Relaxed surfaces of MnCoSi2Pa (P4/nmm)

Miller indices refer to the conventional cell with roughly a = 4.0 Å, c = 10.0 Å. A slab's termination, or an adsorbate's site, needn't be the most stable one. Unless it was free, the lattice is the bulk crystal's, which may come from another functional.

A (001) slab (4 Co, 4 Mn, 4 Pa and 8 Si atoms, net moment 8.8 μB), relaxed in r2SCAN with the first 10 atoms held:
20
Lattice="3.9321 0 0 0 3.9321 0 0 0 33.9786" pbc="T T F"
Si 0.983 0.983 12.431
Mn 2.949 0.983 13.798
Mn 0.983 2.949 13.798
Si 2.949 2.949 15.164
Pa 0.983 0.983 16.412
Si 2.949 2.949 17.566
Co 2.949 0.983 18.706
Co 0.983 2.949 18.706
Si 0.983 0.983 19.845
Pa 2.949 2.949 20.999
Si 2.949 2.949 7.912
Co 2.949 0.983 8.938
Co 0.983 2.949 8.938
Si 0.983 0.983 10.018
Pa 2.949 2.949 11.274
Si 0.983 0.983 22.257
Mn 2.949 0.983 23.555
Mn 0.983 2.949 23.555
Si 2.949 2.949 24.865
Pa 0.983 0.983 25.511

A (103) slab (10 Co, 10 Mn, 10 Pa and 20 Si atoms, net moment 28.5 μB), relaxed in r2SCAN:
50
Lattice="3.9321 0 0 0 15.3465 0 0 0 26.8183" pbc="T T F"
Si 2.949 5.928 7.945
Mn 2.949 8.334 7.902
Si 0.983 13.853 7.952
Co 0.983 0.738 8.443
Si 2.949 1.752 8.425
Pa 0.983 3.9 8.435
Pa 2.949 11.823 8.585
Si 0.983 9.436 8.744
Co 2.949 14.541 8.901
Mn 0.983 6.91 9.044
Co 0.983 13.16 10.189
Mn 2.949 5.512 10.341
Si 2.949 3.123 10.505
Si 0.983 10.923 10.63
Pa 0.983 0.826 10.718
Pa 2.949 8.681 11.046
Si 2.949 13.924 11.082
Si 0.983 6.38 11.372
Mn 0.983 3.993 11.547
Co 2.949 11.682 11.472
Mn 2.949 2.509 12.814
Co 0.983 10.167 12.767
Si 2.949 0.115 12.949
Si 0.983 7.925 13.197
Pa 0.983 13.163 13.258
Pa 2.949 5.674 13.561
Si 2.949 10.912 13.621
Si 0.983 3.375 13.869
Mn 0.983 0.981 14.005
Co 2.949 8.67 14.051
Co 0.983 7.155 15.346
Mn 2.949 14.844 15.271
Si 2.949 12.457 15.447
Si 0.983 4.913 15.736
Pa 0.983 10.156 15.773
Pa 2.949 2.665 16.101
Si 2.949 7.914 16.188
Si 0.983 0.367 16.313
Mn 0.983 13.325 16.477
Co 2.949 5.677 16.629
Mn 2.949 11.927 17.774
Co 0.983 4.296 17.917
Si 2.949 9.401 18.074
Pa 0.983 7.014 18.233
Si 0.983 1.739 18.394
Co 2.949 2.753 18.375
Pa 2.949 14.937 18.384
Si 2.949 4.985 18.866
Mn 0.983 10.503 18.916
Si 0.983 12.909 18.873

A (104) slab (10 Co, 10 Mn, 10 Pa and 20 Si atoms, net moment 28.5 μB), relaxed in r2SCAN with the first 18 atoms held:
50
Lattice="3.9321 0 0 0 18.5404 0 0 0 26.0278" pbc="T T F"
Si 0.983 1.751 11.109
Pa 2.949 4.08 11.127
Si 0.983 6.359 11.066
Pa 0.983 11.512 11.896
Si 2.949 13.841 11.914
Co 2.949 6.962 12.032
Si 2.949 9.233 11.958
Mn 2.949 16.232 12.032
Si 0.983 3.023 13.147
Co 0.983 5.294 13.073
Mn 0.983 14.564 13.073
Pa 2.949 0.744 13.209
Si 0.983 16.956 13.191
Si 2.949 5.897 14.04
Pa 0.983 8.176 13.978
Si 2.949 10.505 13.996
Co 2.949 3.626 14.114
Mn 2.949 12.897 14.114
Mn 2.949 4.29 7.926
Si 2.949 1.92 8.031
Si 0.983 9.637 8.839
Mn 0.983 2.728 8.964
Si 0.983 5.219 8.953
Pa 2.949 7.556 9.167
Co 0.983 11.762 9.632
Si 2.949 12.783 9.7
Si 2.949 17.084 9.736
Co 2.949 10.165 9.883
Pa 0.983 14.947 9.982
Mn 2.949 0.916 10.083
Co 0.983 8.626 10.964
Mn 0.983 17.854 10.978
Mn 0.983 11.22 15.121
Co 0.983 1.968 15.205
Si 0.983 18.204 15.237
Si 0.983 13.613 15.259
Pa 2.949 15.93 15.324
Pa 0.983 4.813 15.913
Si 2.949 7.118 16.137
Si 2.949 2.64 16.211
Mn 2.949 9.651 16.208
Co 2.949 0.321 16.277
Mn 0.983 8.092 17.112
Pa 2.949 12.561 17.202
Co 0.983 17.303 17.349
Si 0.983 10.475 17.436
Si 0.983 14.679 17.499
Co 2.949 15.695 17.584
Pa 0.983 1.264 17.92
Si 2.949 17.805 18.416

A (102) slab (8 Co, 8 Mn, 8 Pa and 16 Si atoms, net moment 26.1 μB), relaxed in r2SCAN:
40
Lattice="3.9321 0 0 0 12.578 0 0 0 27.6654" pbc="T T F"
Si 0.983 2.539 7.687
Pa 2.949 0.507 8.642
Co 2.949 3.019 8.594
Mn 2.949 9.346 8.599
Si 2.949 6.946 9.137
Si 0.983 10.666 9.199
Pa 0.983 4.9 9.789
Co 0.983 2.001 10.03
Mn 0.983 8.166 9.986
Si 2.949 2.868 10.81
Si 0.983 12.434 10.818
Co 2.949 0.739 11.523
Mn 2.949 7.061 11.546
Pa 2.949 10.318 11.628
Si 2.949 4.784 12.189
Si 0.983 8.122 12.377
Pa 0.983 2.579 13.031
Mn 0.983 5.825 13.065
Co 0.983 12.112 13.068
Si 2.949 0.42 13.781
Si 0.983 9.985 13.885
Mn 2.949 4.58 14.601
Pa 2.949 7.826 14.635
Co 2.949 10.871 14.597
Si 2.949 2.283 15.288
Si 0.983 5.621 15.477
Pa 0.983 0.087 16.038
Mn 0.983 3.344 16.119
Co 0.983 9.666 16.142
Si 2.949 10.55 16.848
Si 0.983 7.537 16.855
Co 2.949 8.404 17.635
Mn 2.949 2.239 17.679
Pa 2.949 5.505 17.877
Si 0.983 3.459 18.529
Si 2.949 12.318 18.466
Pa 0.983 9.899 19.023
Mn 0.983 1.059 19.067
Co 0.983 7.386 19.071
Si 2.949 7.866 19.979
